Relaxed structures: CdTe/Zn0.0625Cd0.9375Te on Cd0.9375Mg0.0625Te(001)

Each layer is strained to the substrate's lattice, and an alloy is one quasirandom cell.

Bulk Zn0.0625Cd0.9375Te, strained in its (001) plane (Zn0.0625Cd0.9375Te), relaxed in r2SCAN+rVV10:
{"group": "P-4m2", "cell": {"a": 9.225, "c": 12.936}, "sites": [["Cd", "1b", 0.5, 0.5, 0], ["Cd", "1c", 0.5, 0.5, 0.5], ["Cd", "1d", 0, 0, 0.5], ["Cd", "2g", 0, 0.5, 0.5007], ["Cd", "2g", 0, 0.5, 0.9991], ["Cd", "8l", 0.247, 0.2482, 0.7526], ["Te", "4j", 0, 0.2384, 0.8826], ["Te", "4j", 0, 0.2501, 0.3749], ["Te", "4k", 0.2492, 0.5, 0.6275], ["Te", "4k", 0.2498, 0.5, 0.1248], ["Zn", "1a", 0, 0, 0]]}

A superlattice of the two layers (46 Cd, 48 Te and 2 Zn atoms), relaxed in r2SCAN:
96
Lattice="9.2249 0 0 0 9.2249 0 0 0 39.0015" pbc="T T T"
Cd 0 0 0.84
Cd 4.612 0 0.817
Cd 0 4.612 0.826
Cd 4.612 4.612 0.773
Te 2.321 4.612 2.439
Te 6.904 4.612 2.439
Te 2.313 0 2.46
Te 6.912 0 2.46
Cd 2.31 2.311 4.086
Cd 6.915 2.311 4.086
Cd 2.31 6.914 4.086
Cd 6.915 6.914 4.086
Te 0 2.308 5.717
Te 4.612 2.307 5.724
Te 0 6.917 5.717
Te 4.612 6.918 5.724
Cd 0 0 7.355
Cd 4.612 0 7.358
Cd 0 4.612 7.355
Cd 4.612 4.612 7.357
Te 2.307 0 8.994
Te 6.918 0 8.994
Te 2.306 4.612 8.989
Te 6.918 4.612 8.989
Cd 2.311 2.31 10.628
Cd 6.914 2.31 10.628
Cd 2.311 6.915 10.628
Cd 6.914 6.915 10.628
Te 0 2.312 12.254
Te 4.612 2.32 12.273
Te 0 6.913 12.254
Te 4.612 6.905 12.273
Cd 0 0 13.876
Cd 4.612 0 13.888
Cd 0 4.612 13.897
Cd 4.612 4.612 13.938
Te 2.301 0 15.511
Te 6.924 0 15.511
Te 2.285 4.612 15.561
Te 6.94 4.612 15.561
Cd 2.273 2.285 17.173
Cd 6.952 2.285 17.173
Cd 2.273 6.94 17.173
Cd 6.952 6.94 17.173
Te 4.612 2.304 18.756
Te 4.612 6.921 18.756
Te 0 2.192 18.862
Te 0 7.032 18.862
Zn 0 0 20.392
Cd 4.613 0 20.386
Cd 0 4.612 20.362
Cd 4.612 4.612 20.376
Te 2.202 0 21.902
Te 7.023 0 21.902
Te 2.304 4.612 21.994
Te 6.921 4.612 21.994
Cd 2.289 2.28 23.586
Cd 6.936 2.28 23.586
Cd 2.289 6.945 23.586
Cd 6.936 6.945 23.586
Te 0 2.307 25.238
Te 4.612 2.299 25.206
Te 0 6.918 25.238
Te 4.612 6.926 25.206
Cd 4.612 0 26.849
Cd 0 0 26.86
Cd 0 4.612 26.869
Cd 4.612 4.612 26.857
Te 2.308 0 28.481
Te 6.917 0 28.481
Te 2.3 4.612 28.51
Te 6.925 4.612 28.51
Cd 2.28 2.291 30.133
Cd 6.945 2.291 30.133
Cd 2.28 6.934 30.133
Cd 6.945 6.934 30.133
Te 4.612 2.306 31.724
Te 4.612 6.919 31.724
Te 0 2.202 31.813
Te 0 7.023 31.813
Zn 0 0 33.328
Cd 0 4.612 33.328
Cd 4.612 4.612 33.346
Cd 4.612 0 33.351
Te 2.195 0 34.853
Te 7.03 0 34.853
Te 2.302 4.612 34.961
Te 6.923 4.612 34.961
Cd 2.283 2.273 36.544
Cd 6.941 2.272 36.544
Cd 2.283 6.952 36.544
Cd 6.941 6.952 36.544
Te 0 2.3 38.206
Te 4.612 2.284 38.153
Te 0 6.925 38.206
Te 4.612 6.941 38.153
